Relaxed structures from a DFT study of interstitial Cu at the threading mixed (a+c) dislocation in GaN (P63mc)

They can include metastable forms and reference structures, such as a clean host or a free molecule. Learned potentials proposed many of the starting structures, and made any amorphous part.

The defect in the dipole's cell (CuGa336N336, charge +1), relaxed in r2SCAN:
673
Lattice="19.2073 -19.3712 2.4399 18.9034 19.3712 -3.2153 0 0 10.3674" pbc="T T T"
N 21.715 9.22 -1.768
N 16.994 11.969 -1.823
N 23.347 12 -1.786
N 20.191 11.979 -1.737
N 15.619 14.801 -1.748
N 18.787 14.757 -1.627
N 21.948 14.763 -1.62
Ga 28.031 7.472 -1.523
Ga 13.705 10.114 -1.491
Ga 15.301 7.269 -1.353
Ga 26.447 10.177 -1.377
N 20.649 17.537 -1.411
N 17.489 17.562 -1.412
Ga 24.905 7.439 -1.208
Ga 16.913 10.097 -1.238
Ga 23.301 10.166 -1.175
Ga 15.398 12.913 -1.247
Ga 24.944 12.925 -1.181
Ga 26.606 4.738 -1.146
Ga 18.548 7.343 -1.125
Ga 21.75 7.396 -1.081
Ga 20.123 10.13 -1.13
Ga 18.605 12.89 -1.094
Ga 21.79 12.91 -1.073
Ga 17.238 15.686 -0.951
Ga 20.322 4.617 -0.911
Ga 23.486 4.672 -0.945
Ga 20.398 15.673 -0.912
Ga 28.607 2.109 -0.807
Ga 25.41 1.976 -0.708
Ga 19.107 18.451 -0.69
Ga 35.344 0.967 -0.62
Ga 32.194 1.264 -0.62
Ga 19.124 1.827 -0.626
Ga 22.275 1.88 -0.642
Ga 27.249 -0.664 -0.39
N 32.6 4.822 -0.409
Ga 24.172 -0.867 -0.35
N 7.077 4.642 -0.267
Ga 12.844 0.539 -0.122
Ga 34.173 3.784 -0.124
N 10.354 4.574 -0.094
Ga 26.145 -3.634 0.005
Ga 9.88 0.844 0.04
N 8.86 7.393 -0.042
Ga 3.571 0.923 0.063
Ga 6.732 0.916 0.05
N 10.528 10.192 0.137
N 29.52 4.844 0.234
Ga 16.781 -3.795 0.31
Ga 5.442 3.698 0.274
Ga 8.652 3.665 0.346
N 12.12 7.313 0.252
N 31.73 -4.515 0.396
N 13.726 4.398 0.428
N 27.964 7.495 0.417
Ga 7.205 6.468 0.469
N 13.736 10.15 0.479
Ga 11.926 3.571 0.574
Ga 31.185 4.215 0.624
N 15.331 7.269 0.619
N 26.399 10.198 0.567
N 12.2 -4.764 0.721
Ga 10.424 6.407 0.664
N 24.883 7.429 0.738
N 16.924 10.112 0.727
N 15.391 12.948 0.717
Ga 15.395 -6.582 0.825
N 26.581 4.703 0.798
N 18.564 7.328 0.838
N 20.117 10.136 0.826
N 23.276 10.175 0.775
N 24.894 12.957 0.767
N 10.642 -7.427 0.876
Ga 31.36 -6.411 0.888
Ga 30.343 -3.327 0.861
N 17.12 4.5 0.935
Ga 29.589 6.65 0.864
N 21.753 7.381 0.872
Ga 12.085 9.187 0.91
N 18.584 12.914 0.865
N 21.755 12.934 0.88
N 33.546 -1.689 1.033
N 20.351 4.584 1.048
N 23.508 4.634 1.005
Ga 13.673 6.279 1.046
N 17.158 15.719 1.007
N 20.339 15.708 1.043
Ga 28.011 9.298 1.051
N 7.552 -7.376 1.233
Ga 13.841 -4.053 1.18
N 30.483 -1.37 1.171
N 28.715 2.015 1.159
Ga 15.29 9.152 1.229
Ga 13.724 12.014 1.159
Ga 12.275 -6.574 1.327
N 9.227 -4.658 1.265
N 35.349 1.012 1.339
N 32.153 1.231 1.341
N 19.157 1.783 1.332
N 22.323 1.841 1.315
N 25.496 1.893 1.251
Ga 26.492 6.55 1.301
Ga 24.876 9.261 1.338
N 19.046 18.492 1.263
Ga 33.33 -3.58 1.369
N 16 1.64 1.352
Ga 28.174 3.853 1.377
Ga 16.954 6.391 1.421
Ga 18.519 9.192 1.427
Ga 16.957 11.966 1.396
Ga 23.346 11.999 1.449
Ga 10.69 -9.226 1.489
N 6.169 -4.6 1.501
Ga 23.362 6.491 1.516
Ga 21.719 9.23 1.463
Ga 20.171 11.975 1.492
Ga 15.494 14.777 1.483
N 11.199 -1.979 1.564
N 24.232 -0.913 1.605
N 27.392 -0.828 1.573
Ga 15.584 3.512 1.586
Ga 20.186 6.451 1.555
Ga 18.731 14.74 1.601
Ga 21.918 14.75 1.612
N 8.06 -1.843 1.689
N 14.755 -1.363 1.702
N 17.892 -1.054 1.717
N 21.068 -0.959 1.65
Ga 18.798 3.652 1.745
Ga 25.118 3.752 1.67
Ga 9.165 -6.494 1.776
Ga 10.83 -3.817 1.848
N 4.904 -1.826 1.771
Ga 35.175 -0.871 1.769
N 12.826 0.572 1.807
Ga 21.983 3.705 1.763
N 34.114 3.819 1.809
Ga 17.438 17.531 1.813
Ga 20.611 17.515 1.817
N 23.025 -3.703 1.93
Ga 32.087 -0.667 1.877
N 19.865 -3.746 2.01
N 26.266 -3.671 1.968
N 3.594 0.948 2.018
N 6.756 0.946 2.004
N 9.894 0.888 1.991
Ga 23.96 0.963 2.027
Ga 27.171 1.073 1.97
N 23.065 -14.725 2.132
Ga 7.772 -3.701 2.138
Ga 17.657 0.833 2.101
Ga 20.793 0.916 2.069
Ga 30.484 1.925 2.125
Ga 33.83 1.957 2.123
N 19.895 -14.722 2.195
N 21.618 -6.485 2.18
N 24.814 -6.458 2.16
N 16.764 -3.879 2.246
Ga 14.647 0.579 2.25
N 5.465 3.724 2.232
N 21.625 -11.981 2.272
N 24.822 -11.973 2.262
N 23.265 -9.225 2.261
N 26.482 -9.213 2.33
N 28.061 -6.444 2.328
Ga 4.646 -3.685 2.266
Ga 25.864 -1.78 2.331
N 8.682 3.703 2.308
N 16.781 -14.658 2.382
N 18.47 -11.969 2.427
N 20.088 -9.246 2.354
N 18.47 -6.535 2.363
Ga 19.541 -1.88 2.43
Ga 22.701 -1.832 2.366
Ga 28.971 -1.719 2.376
Ga 12.874 -1.397 2.407
Ga 9.706 -0.998 2.39
N 31.041 3.802 2.445
N 7.228 6.491 2.429
Ga 19.613 -18.451 2.538
Ga 16.382 -2.033 2.528
Ga 3.36 -0.918 2.504
Ga 6.526 -0.924 2.461
N 11.958 3.601 2.533
N 16.937 -9.25 2.609
Ga 24.662 -4.581 2.646
N 29.663 -3.724 2.556
N 10.46 6.432 2.631
Ga 21.473 -15.683 2.732
N 15.343 -11.92 2.736
Ga 21.481 -4.619 2.677
Ga 11.56 1.702 2.724
Ga 2.046 1.849 2.745
Ga 8.383 1.822 2.737
Ga 5.213 1.855 2.723
Ga 18.337 -15.678 2.84
Ga 23.231 -7.368 2.838
N 15.337 -6.555 2.763
N 31.378 -6.358 2.833
Ga 18.38 -4.681 2.849
Ga 27.935 -4.571 2.814
N 29.538 6.561 2.801
Ga 20.058 -12.919 2.941
Ga 23.216 -12.909 2.86
Ga 21.691 -10.153 2.937
Ga 24.864 -10.132 2.919
Ga 20.083 -7.408 2.943
Ga 26.427 -7.346 2.896
Ga 32.686 4.676 2.854
N 12.115 9.195 2.884
N 13.786 -9.232 3
N 13.723 -3.773 2.998
Ga 7.096 4.616 2.956
N 13.73 6.296 3.024
N 27.966 9.259 2.991
Ga 18.549 -10.161 3.112
Ga 28.079 -10.121 3.06
Ga 10.356 4.531 3.119
N 13.723 12.06 3.131
Ga 16.938 -12.883 3.17
N 12.203 -11.881 3.186
Ga 16.966 -7.433 3.226
Ga 29.688 -7.303 3.195
N 26.442 6.502 3.244
Ga 8.846 7.379 3.175
N 15.312 9.165 3.2
N 12.213 -6.52 3.267
Ga 15.313 -4.716 3.322
N 33.149 -3.562 3.296
N 28.088 3.757 3.32
N 24.85 9.243 3.284
Ga 15.416 -10.128 3.436
N 10.633 -9.196 3.43
N 16.976 6.378 3.385
N 18.529 9.193 3.387
N 21.711 9.221 3.416
Ga 10.487 10.192 3.353
N 16.966 11.989 3.362
N 20.179 11.986 3.448
N 23.342 12.001 3.398
N 15.486 14.835 3.446
Ga 31.394 -4.483 3.512
N 15.529 3.521 3.527
Ga 29.657 4.792 3.503
N 20.176 6.43 3.511
N 23.33 6.461 3.465
Ga 12.076 7.292 3.461
Ga 13.845 -12.761 3.577
N 25.051 3.706 3.613
N 18.742 14.767 3.559
N 21.932 14.766 3.565
Ga 13.838 -7.435 3.662
N 9.103 -6.454 3.719
N 35.103 -0.826 3.722
N 18.757 3.623 3.703
N 21.933 3.664 3.715
Ga 13.754 4.413 3.66
Ga 28.028 7.472 3.664
Ga 13.683 10.147 3.681
N 10.733 -3.733 3.783
N 32.054 -0.593 3.802
Ga 15.295 7.28 3.828
Ga 26.446 10.177 3.808
N 20.634 17.538 3.772
N 17.453 17.569 3.769
Ga 12.264 -10.088 3.856
N 27.05 1.028 3.911
N 30.292 1.397 3.946
Ga 16.901 10.11 3.943
Ga 15.356 12.937 3.931
Ga 12.349 -4.719 3.967
N 17.606 0.791 4.05
N 20.733 0.866 4.021
N 23.881 0.911 3.981
Ga 26.601 4.735 4.041
Ga 24.903 7.438 3.976
Ga 23.299 10.167 4.009
Ga 24.941 12.925 4.003
Ga 10.708 -7.404 4.121
N 7.702 -3.651 4.083
N 33.831 2.071 4.069
Ga 17.074 4.552 4.147
Ga 18.545 7.348 4.058
Ga 21.749 7.396 4.102
Ga 20.118 10.134 4.053
Ga 18.588 12.897 4.089
Ga 21.783 12.911 4.111
N 4.585 -3.645 4.217
Ga 33.457 -1.747 4.244
N 14.607 0.55 4.183
Ga 23.488 4.666 4.237
Ga 17.172 15.696 4.218
N 22.63 -1.887 4.317
N 25.775 -1.836 4.276
N 28.886 -1.68 4.283
N 12.818 -1.324 4.342
N 9.644 -0.945 4.349
Ga 20.321 4.617 4.272
Ga 20.376 15.675 4.269
N 19.481 -1.938 4.383
N 6.463 -0.877 4.416
Ga 28.565 2.103 4.389
N 19.628 -18.421 4.494
Ga 7.575 -7.373 4.475
Ga 9.255 -4.683 4.51
N 16.376 -2.114 4.477
N 3.3 -0.877 4.458
Ga 22.275 1.876 4.54
Ga 25.416 1.948 4.468
Ga 19.089 18.452 4.491
N 21.416 -4.667 4.627
N 24.598 -4.624 4.598
Ga 30.282 -0.484 4.633
Ga 35.34 0.964 4.567
Ga 32.22 1.224 4.592
Ga 15.975 1.715 4.575
Ga 19.123 1.827 4.556
N 21.486 -15.66 4.685
Ga 6.158 -4.614 4.738
N 11.496 1.787 4.681
N 1.994 1.888 4.698
N 5.166 1.895 4.677
N 8.343 1.871 4.693
N 18.33 -15.65 4.79
N 23.224 -12.892 4.814
N 23.206 -7.389 4.793
N 18.296 -4.744 4.793
N 27.843 -4.574 4.761
Ga 11.144 -2.068 4.798
Ga 24.172 -0.875 4.837
Ga 27.255 -0.739 4.78
N 32.551 4.769 4.782
N 20.044 -12.906 4.891
N 21.673 -10.154 4.888
N 24.87 -10.128 4.876
N 20.033 -7.434 4.89
N 26.427 -7.359 4.859
Ga 8.027 -1.877 4.916
Ga 14.725 -1.282 4.939
Ga 17.865 -0.993 4.939
Ga 21.028 -0.92 4.877
N 7.077 4.644 4.917
N 28.108 -10.11 5.028
Ga 4.872 -1.848 5
N 16.893 -12.88 5.112
N 18.506 -10.17 5.057
Ga 12.843 0.539 5.061
Ga 34.158 3.771 5.064
N 10.353 4.577 5.09
N 8.861 7.4 5.143
N 16.892 -7.474 5.169
N 29.723 -7.289 5.167
Ga 19.84 -3.709 5.242
Ga 22.974 -3.674 5.152
Ga 26.149 -3.619 5.163
Ga 9.879 0.845 5.224
Ga 3.569 0.923 5.247
Ga 6.731 0.917 5.234
Ga 18.092 -17.512 5.253
N 15.191 -4.811 5.258
N 10.531 10.22 5.328
Ga 19.944 -14.758 5.43
Ga 23.1 -14.751 5.362
N 15.349 -10.166 5.378
Ga 21.61 -6.463 5.412
Ga 24.785 -6.431 5.39
N 31.311 -4.385 5.449
Ga 29.395 -3.543 5.394
N 29.542 4.82 5.432
N 12.118 7.32 5.435
N 13.75 -12.859 5.517
Ga 21.651 -11.993 5.505
Ga 24.83 -11.981 5.488
Ga 23.265 -9.217 5.49
Ga 28.003 -6.413 5.532
Ga 16.781 -3.797 5.493
Ga 5.441 3.699 5.458
Ga 8.651 3.666 5.529
Ga 16.841 -14.727 5.619
Ga 20.109 -9.242 5.591
Ga 26.461 -9.202 5.553
N 13.761 -7.476 5.601
Ga 18.486 -6.51 5.605
N 13.724 4.401 5.611
N 27.972 7.488 5.601
Ga 18.514 -11.994 5.666
Ga 7.206 6.471 5.652
N 13.735 10.152 5.653
N 12.201 -10.13 5.795
Ga 11.925 3.572 5.758
Ga 10.424 6.41 5.848
N 15.329 7.271 5.8
N 26.402 10.195 5.751
Ga 16.978 -9.268 5.853
N 12.199 -4.765 5.904
Ga 31.172 4.09 5.881
N 24.882 7.432 5.921
N 16.923 10.113 5.908
N 15.399 12.956 5.902
Ga 15.394 -11.976 5.983
Ga 15.393 -6.583 6.009
Ga 31.284 -6.284 5.998
N 26.577 4.713 5.981
N 18.561 7.329 6.02
N 20.116 10.137 6.009
N 23.276 10.176 5.958
N 18.588 12.916 6.049
N 24.896 12.955 5.951
N 10.642 -7.428 6.06
N 17.117 4.501 6.117
Ga 29.599 6.631 6.05
N 21.749 7.385 6.054
Ga 12.082 9.194 6.094
N 21.757 12.934 6.063
Ga 13.842 -9.262 6.245
N 33.462 -1.674 6.204
N 20.346 4.586 6.231
N 23.496 4.645 6.185
Ga 13.672 6.28 6.229
Ga 28.014 9.292 6.234
N 17.187 15.731 6.178
N 20.349 15.71 6.223
N 28.629 2.04 6.328
Ga 13.753 11.988 6.335
Ga 12.271 -11.919 6.429
N 7.55 -7.377 6.417
N 9.224 -4.659 6.449
Ga 13.841 -4.054 6.364
N 25.444 1.924 6.422
Ga 15.294 9.149 6.411
N 19.057 18.496 6.444
Ga 12.275 -6.575 6.511
Ga 33.092 -3.559 6.47
N 30.285 -0.455 6.537
N 35.35 1.021 6.527
N 32.244 1.347 6.513
N 15.996 1.641 6.535
N 19.148 1.784 6.515
N 22.303 1.848 6.496
Ga 26.492 6.555 6.485
Ga 24.876 9.263 6.522
Ga 28.172 3.865 6.573
Ga 16.953 6.391 6.604
Ga 18.52 9.192 6.61
Ga 21.718 9.231 6.647
Ga 16.966 11.963 6.58
Ga 23.347 11.999 6.632
Ga 10.691 -9.228 6.674
N 6.163 -4.6 6.685
N 11.196 -1.98 6.747
N 27.221 -0.733 6.694
Ga 20.184 6.453 6.738
Ga 23.358 6.498 6.699
Ga 20.174 11.975 6.675
Ga 15.558 14.784 6.652
N 21.047 -0.956 6.833
N 24.184 -0.901 6.79
Ga 15.582 3.513 6.77
Ga 25.103 3.772 6.849
Ga 18.749 14.741 6.781
Ga 21.924 14.75 6.794
N 8.057 -1.843 6.872
N 14.751 -1.365 6.884
N 17.882 -1.053 6.9
Ga 35.136 -0.866 6.946
Ga 18.794 3.654 6.928
Ga 21.976 3.71 6.946
Ga 9.164 -6.495 6.96
Ga 10.829 -3.817 7.031
N 4.898 -1.826 6.954
Ga 32.092 -0.586 7.046
N 12.824 0.572 6.991
N 34.137 3.863 6.996
Ga 17.457 17.536 6.996
Ga 20.619 17.516 7
N 22.978 -3.703 7.108
N 26.114 -3.645 7.112
Ga 27.089 1.118 7.149
N 18.04 -17.463 7.206
N 19.846 -3.747 7.193
N 3.593 0.947 7.202
N 6.755 0.945 7.188
N 9.893 0.887 7.175
Ga 23.932 0.973 7.209
Ga 30.358 1.507 7.193
N 23.063 -14.725 7.316
Ga 7.769 -3.701 7.321
N 29.197 -3.384 7.265
Ga 28.897 -1.488 7.308
Ga 17.651 0.833 7.284
Ga 20.78 0.918 7.252
Ga 33.853 2.011 7.324
N 19.89 -14.724 7.379
N 24.821 -11.972 7.445
N 23.261 -9.228 7.444
N 21.611 -6.489 7.365
N 24.805 -6.456 7.351
N 16.756 -3.881 7.43
Ga 4.638 -3.685 7.449
Ga 14.645 0.579 7.434
N 5.466 3.724 7.416
N 21.622 -11.983 7.456
N 20.084 -9.251 7.537
N 26.48 -9.206 7.515
N 18.464 -6.54 7.548
N 28.051 -6.433 7.488
Ga 22.671 -1.831 7.547
Ga 25.815 -1.759 7.521
N 8.683 3.703 7.492
N 16.766 -14.668 7.562
N 18.463 -11.975 7.61
Ga 19.527 -1.881 7.614
Ga 12.871 -1.397 7.59
Ga 9.704 -0.998 7.574
Ga 6.523 -0.925 7.644
N 7.23 6.491 7.612
Ga 19.61 -18.453 7.722
Ga 16.376 -2.035 7.712
Ga 3.352 -0.919 7.687
N 11.958 3.599 7.716
N 31.056 3.78 7.697
N 16.93 -9.259 7.794
Ga 24.594 -4.577 7.833
Ga 27.763 -4.538 7.817
N 10.461 6.43 7.814
Ga 21.471 -15.684 7.916
N 15.326 -11.94 7.923
N 15.335 -6.559 7.947
Ga 21.455 -4.623 7.862
Ga 11.559 1.701 7.907
Ga 2.045 1.848 7.928
Ga 8.383 1.821 7.92
Ga 5.212 1.854 7.906
Ga 18.33 -15.679 8.024
Ga 23.216 -12.909 8.043
Ga 23.225 -7.374 8.022
N 31.387 -6.302 8.004
Ga 18.37 -4.684 8.033
Ga 32.673 4.698 8.026
N 29.539 6.568 7.985
Ga 20.055 -12.921 8.125
Ga 21.688 -10.155 8.121
Ga 24.864 -10.13 8.103
Ga 20.078 -7.413 8.127
Ga 26.427 -7.339 8.092
Ga 7.097 4.616 8.139
N 12.123 9.191 8.066
Ga 28.081 -10.11 8.243
N 13.783 -9.236 8.184
N 13.721 -3.775 8.182
N 13.733 6.291 8.207
N 27.967 9.261 8.174
Ga 18.544 -10.166 8.295
Ga 10.356 4.53 8.302
N 13.78 12.006 8.304
Ga 16.93 -12.891 8.353
N 12.199 -11.888 8.367
Ga 16.961 -7.44 8.41
Ga 29.681 -7.263 8.38
N 33.208 -3.534 8.449
N 26.442 6.506 8.428
Ga 8.848 7.379 8.358
N 15.328 9.146 8.382
N 12.212 -6.522 8.45
Ga 15.309 -4.72 8.507
N 28.09 3.766 8.511
N 24.852 9.243 8.468
Ga 10.492 10.186 8.533
Ga 15.408 -10.142 8.62
N 10.635 -9.199 8.614
N 16.981 6.371 8.569
N 23.329 6.466 8.648
Ga 12.077 7.287 8.645
N 18.537 9.185 8.57
N 15.531 3.519 8.712
Ga 29.677 4.778 8.656
N 20.178 6.428 8.695
Ga 13.822 -12.8 8.759
Ga 13.836 -7.439 8.846
Ga 31.701 -4.607 8.849
N 25.046 3.724 8.795
Ga 13.755 4.41 8.845
N 9.104 -6.456 8.902
N 35.128 -0.82 8.898
N 18.758 3.622 8.887
N 21.933 3.667 8.9
Ga 12.264 -10.096 9.041
N 10.733 -3.734 8.966
N 32.117 -0.576 8.972
N 27.036 1.096 9.112
N 30.32 1.387 9.149
Ga 12.347 -4.721 9.151
N 28.824 -1.329 9.193
N 17.607 0.791 9.234
N 20.734 0.868 9.206
N 23.884 0.924 9.167
Ga 10.708 -7.407 9.305
N 7.703 -3.652 9.266
N 33.835 2.087 9.282
Ga 17.076 4.549 9.333
N 4.589 -3.645 9.399
Ga 33.498 -1.725 9.445
N 14.608 0.55 9.366
N 22.631 -1.882 9.503
N 25.79 -1.811 9.486
N 12.819 -1.325 9.526
N 9.645 -0.946 9.533
Cu 28.702 -3.109 9.622
N 19.483 -1.936 9.568
N 3.305 -0.877 9.64
N 6.466 -0.878 9.599
N 19.628 -18.422 9.677
Ga 7.577 -7.375 9.658
Ga 9.256 -4.684 9.694
N 16.377 -2.113 9.662
N 21.413 -4.664 9.814
N 27.745 -4.65 9.831
N 24.583 -4.615 9.795
Ga 30.35 -0.533 9.777
Ga 15.976 1.714 9.759
N 21.488 -15.66 9.869
Ga 6.161 -4.615 9.921
N 11.496 1.786 9.865
N 1.996 1.889 9.882
N 5.168 1.895 9.861
N 8.343 1.87 9.876
N 18.335 -15.646 9.973
N 23.226 -12.892 9.997
N 23.209 -7.389 9.976
N 18.297 -4.741 9.977
Ga 11.145 -2.069 9.982
N 20.049 -12.904 10.074
N 21.676 -10.153 10.071
N 24.873 -10.127 10.06
N 20.036 -7.431 10.074
N 26.444 -7.357 10.054
Ga 8.028 -1.877 10.099
Ga 14.725 -1.282 10.123
Ga 17.866 -0.992 10.123
Ga 21.029 -0.917 10.062
N 18.511 -10.164 10.24
N 28.113 -10.109 10.209
Ga 4.875 -1.848 10.183
N 16.904 -12.864 10.294
Ga 22.968 -3.668 10.342
Ga 18.094 -17.51 10.435
N 16.894 -7.469 10.352
N 29.752 -7.272 10.356
N 15.193 -4.81 10.443
Ga 19.839 -3.706 10.427
Ga 23.101 -14.751 10.545
Ga 19.949 -14.756 10.613
N 15.354 -10.156 10.56
Ga 21.613 -6.461 10.595
Ga 24.791 -6.433 10.569
N 13.759 -12.834 10.696
Ga 21.654 -11.991 10.689
Ga 24.831 -11.98 10.671
Ga 23.268 -9.216 10.674
Ga 26.466 -9.2 10.737
Ga 28.024 -6.379 10.728
Ga 16.856 -14.706 10.805
Ga 18.522 -11.986 10.849
Ga 20.113 -9.238 10.774
N 13.762 -7.473 10.785
Ga 18.489 -6.508 10.788
N 12.202 -10.125 10.98
Ga 16.982 -9.263 11.035
Ga 15.4 -11.965 11.161
Ga 13.843 -9.26 11.428
Ga 12.272 -11.917 11.609
N 18.044 -17.46 12.39
